Relaxed point defects in GeSi (F-43m)

Each is one defect in a periodic cell, named by the atoms that it adds and removes. Nearby atoms may have rearranged, and its site needn't be the most stable one. Unless it was free, the lattice is the bulk crystal's, which may come from another functional.

Ni in place of one Si atom (Ge27NiSi26, charge -2, atomic moments summing to 1.4 μB), relaxed in r2SCAN:
54
Lattice="-8.3177 0 8.3177 0 8.3177 8.3177 -8.3177 8.3177 0" pbc="T T T"
Ge -5.545 2.787 2.769
Ge -8.31 5.599 2.77
Si -9.683 9.717 4.14
Si -4.152 4.179 4.162
Si -6.879 6.975 4.151
Ge -11.089 5.542 5.545
Ge -5.563 5.543 5.548
Ge -13.858 8.312 5.546
Ge -8.315 8.311 5.542
Ge -11.088 11.086 5.544
Ge -8.322 2.778 5.552
Si -9.69 6.921 6.943
Si -4.151 6.931 6.922
Si -12.492 9.718 6.948
Si -6.929 9.715 6.93
Si -9.706 12.495 6.926
Si -6.891 4.12 6.957
Ge -8.288 0.133 8.339
Ge -11.08 2.778 8.31
Ge -8.312 5.503 8.319
Ge -13.862 5.599 8.321
Ge -11.09 8.312 8.318
Ge -5.544 8.313 8.317
Ge -8.311 11.107 8.321
Ge -11.091 13.863 8.334
Ge -13.962 10.975 8.405
Si -9.674 4.12 9.739
Si -6.931 6.917 9.703
Ni -15.238 9.598 9.71
Si -9.702 9.715 9.704
Si -4.155 9.714 9.702
Si -12.505 12.436 9.669
Si -6.927 12.516 9.704
Si -9.688 15.297 9.661
Si -12.483 6.976 9.752
Ge -16.543 10.974 10.989
Ge -11.084 5.544 11.069
Ge -8.316 8.313 11.09
Ge -13.881 8.431 11.074
Ge -11.095 11.095 11.096
Ge -13.864 13.824 11.086
Ge -11.086 16.629 11.091
Si -15.283 12.436 12.445
Si -9.709 6.93 12.482
Si -12.464 9.686 12.485
Si -6.929 9.714 12.477
Si -9.688 12.495 12.462
Si -12.485 15.239 12.465
Ge -11.089 8.333 13.861
Ge -13.855 11.094 13.853
Ge -16.614 13.862 13.858
Si -9.713 9.688 15.236
Si -12.489 12.493 15.262
Si -15.29 15.296 15.259

Ni in place of one Si atom (Ge27NiSi26), relaxed in r2SCAN:
54
Lattice="-8.3177 0 8.3177 0 8.3177 8.3177 -8.3177 8.3177 0" pbc="T T T"
Ge -5.55 2.799 2.767
Ge -8.288 5.633 2.769
Si -4.15 4.161 4.168
Si -6.875 6.99 4.169
Si -9.686 9.653 4.164
Ge -2.771 8.295 5.547
Ge -5.538 5.536 5.566
Ge -11.08 5.572 5.556
Ge -8.292 8.316 5.581
Ge -11.079 11.103 5.556
Si -4.156 6.926 6.944
Si -12.472 9.652 6.947
Si -9.692 12.48 6.944
Si -6.921 4.103 6.956
Si -9.678 6.92 6.959
Si -6.911 9.721 6.957
Ge -8.35 0.221 8.269
Ge -8.306 5.508 8.328
Ge -13.872 5.633 8.343
Ge -11.057 8.318 8.344
Ge -5.542 8.307 8.334
Ge -8.295 11.11 8.339
Ge -11.084 13.866 8.328
Ge -13.941 10.966 8.398
Si -9.675 4.1 9.711
Si -6.923 6.906 9.712
Ni -15.24 9.524 9.71
Si -9.678 9.722 9.724
Si -4.169 9.724 9.703
Si -12.491 12.418 9.716
Si -6.925 12.531 9.71
Si -9.683 15.321 9.684
Si -12.475 6.993 9.755
Ge -16.549 10.965 11.016
Ge -11.075 5.538 11.094
Ge -8.301 8.308 11.091
Ge -2.792 8.325 11.087
Ge -13.822 8.51 11.145
Ge -11.051 11.111 11.12
Ge -13.857 13.83 11.097
Si -9.693 6.927 12.476
Si -12.409 9.735 12.544
Si -6.932 9.723 12.465
Si -15.241 12.42 12.465
Si -9.677 12.544 12.464
Si -12.481 15.236 12.469
Ge -5.546 8.322 13.84
Ge -8.33 11.112 13.835
Ge -13.834 11.111 13.901
Ge -16.629 13.862 13.862
Si -9.77 9.742 15.182
Si -12.49 12.544 15.275
Si -15.275 15.316 15.26
Ge -11.117 11.113 16.622

Ni in place of one Si atom (Ge27NiSi26, charge -4), relaxed in r2SCAN:
54
Lattice="-8.3177 0 8.3177 0 8.3177 8.3177 -8.3177 8.3177 0" pbc="T T T"
Ge -5.544 2.784 2.802
Ge -8.322 5.582 2.792
Ge -11.071 8.308 2.799
Si -6.878 6.989 4.146
Si -9.644 9.758 4.114
Si -4.15 4.209 4.172
Ge -5.581 5.567 5.546
Ge -8.33 8.307 5.543
Ge -11.038 11.105 5.51
Ge -8.307 2.769 5.61
Ge -11.081 5.529 5.56
Ge -13.849 8.315 5.594
Si -4.138 6.944 6.916
Si -6.937 9.719 6.932
Si -12.441 9.778 6.914
Si -9.699 12.523 6.935
Si -6.852 4.139 6.976
Si -9.692 6.924 6.973
Ge -11.04 2.774 8.344
Ge -8.307 5.489 8.342
Ge -13.852 5.579 8.322
Ge -11.123 8.314 8.326
Ge -5.533 8.321 8.321
Ge -8.328 11.103 8.334
Ge -13.885 11.007 8.359
Ge -11.077 13.887 8.356
Ge -16.504 8.449 8.467
Ni -15.158 9.738 9.623
Si -12.497 12.467 9.641
Si -6.924 6.923 9.713
Si -9.721 9.709 9.719
Si -4.145 9.718 9.726
Si -6.926 12.506 9.716
Si -9.679 15.304 9.665
Si -9.642 4.119 9.798
Si -12.528 6.989 9.779
Ge -16.465 10.935 10.938
Ge -14.007 8.456 10.969
Ge -11.101 5.563 11.059
Ge -8.32 8.309 11.111
Ge -11.136 11.091 11.098
Ge -13.864 13.813 11.098
Si -12.535 9.648 12.437
Si -15.322 12.442 12.431
Si -9.726 6.936 12.513
Si -6.928 9.708 12.513
Si -9.686 12.455 12.481
Si -12.493 15.24 12.487
Ge -13.87 11.095 13.831
Ge -11.088 8.387 13.87
Ge -16.591 13.877 13.888
Si -9.65 9.644 15.321
Si -12.478 12.458 15.271
Si -15.305 15.306 15.309

Ni in place of one Si atom (Ge27NiSi26, charge -3, atomic moments summing to 0.7 μB), relaxed in r2SCAN:
54
Lattice="-8.3177 0 8.3177 0 8.3177 8.3177 -8.3177 8.3177 0" pbc="T T T"
Ge -5.54 2.78 2.777
Ge -8.32 5.571 2.778
Ge -11.06 8.317 2.774
Si -6.879 6.968 4.13
Si -9.661 9.756 4.123
Si -4.153 4.191 4.165
Ge -5.571 5.557 5.539
Ge -8.315 8.316 5.52
Ge -11.095 11.082 5.549
Ge -8.31 2.773 5.585
Ge -11.083 5.537 5.551
Ge -13.861 8.313 5.573
Si -9.695 6.942 6.941
Si -4.138 6.939 6.909
Si -6.931 9.714 6.92
Si -9.71 12.503 6.926
Si -6.88 4.147 6.968
Si -12.522 9.752 6.978
Ge -11.045 2.772 8.324
Ge -8.316 5.525 8.321
Ge -13.854 5.57 8.312
Ge -11.117 8.315 8.32
Ge -5.532 8.32 8.309
Ge -8.321 11.098 8.316
Ge -11.086 13.871 8.341
Ge -16.537 8.409 8.406
Ge -13.996 11.022 8.453
Si -6.925 6.935 9.704
Ni -15.266 9.679 9.708
Si -9.716 9.712 9.704
Si -4.141 9.714 9.707
Si -12.508 12.466 9.664
Si -6.928 12.499 9.704
Si -9.678 15.279 9.655
Si -9.667 4.148 9.757
Si -12.506 6.968 9.758
Ge -13.965 8.427 10.992
Ge -16.504 11.033 10.977
Ge -11.097 5.558 11.064
Ge -8.32 8.318 11.097
Ge -11.12 11.093 11.091
Ge -13.855 13.85 11.098
Si -12.514 9.657 12.439
Si -9.722 6.94 12.493
Si -6.927 9.712 12.492
Si -15.29 12.472 12.452
Si -9.692 12.465 12.476
Si -12.471 15.26 12.479
Ge -13.861 11.093 13.832
Ge -11.09 8.375 13.86
Ge -16.614 13.872 13.868
Si -9.661 9.651 15.287
Si -12.473 12.463 15.259
Si -15.298 15.276 15.272

Ni in place of one Si atom (Ge27NiSi26, charge -1, atomic moments summing to 0.7 μB), relaxed in r2SCAN:
54
Lattice="-8.3177 0 8.3177 0 8.3177 8.3177 -8.3177 8.3177 0" pbc="T T T"
Ge -8.305 5.591 2.767
Si -9.65 9.685 4.111
Si -4.152 4.155 4.16
Si -6.876 6.955 4.153
Ge -5.547 5.534 5.548
Ge -11.089 5.551 5.545
Ge -8.297 8.309 5.541
Ge -11.088 11.075 5.543
Ge -8.315 13.856 5.541
Si -6.924 4.136 6.945
Si -9.703 6.94 6.932
Si -4.154 6.926 6.926
Si -6.922 9.714 6.93
Si -9.704 12.469 6.929
Si -12.524 9.685 6.978
Ge -8.298 0.138 8.32
Ge -8.323 5.537 8.307
Ge -13.868 5.593 8.326
Ge -11.096 8.311 8.336
Ge -5.542 8.314 8.318
Ge -8.307 11.094 8.325
Ge -11.089 13.856 8.319
Ge -13.996 11.037 8.43
Si -9.677 4.131 9.707
Si -6.931 6.923 9.703
Ni -15.238 9.579 9.708
Si -9.704 9.714 9.709
Si -4.153 9.715 9.696
Si -12.5 12.449 9.7
Si -6.927 12.503 9.705
Si -9.684 15.279 9.661
Si -12.487 6.959 9.756
Ge -16.506 11.035 10.964
Ge -11.084 5.534 11.081
Ge -8.318 8.314 11.09
Ge -2.762 8.314 11.073
Ge -13.873 8.434 11.092
Ge -11.092 11.093 11.103
Ge -5.547 11.093 11.085
Ge -13.852 13.859 11.099
Si -9.708 6.925 12.477
Si -12.455 9.684 12.498
Si -6.936 9.714 12.476
Si -15.25 12.453 12.458
Si -9.693 12.501 12.462
Si -12.472 15.259 12.475
Ge -11.09 8.319 13.862
Ge -5.558 8.312 13.864
Ge -13.844 11.095 13.862
Ge -8.333 11.097 13.86
Si -9.722 9.688 15.223
Si -12.486 12.501 15.262
Si -15.291 15.277 15.257
Ge -11.084 11.095 16.617
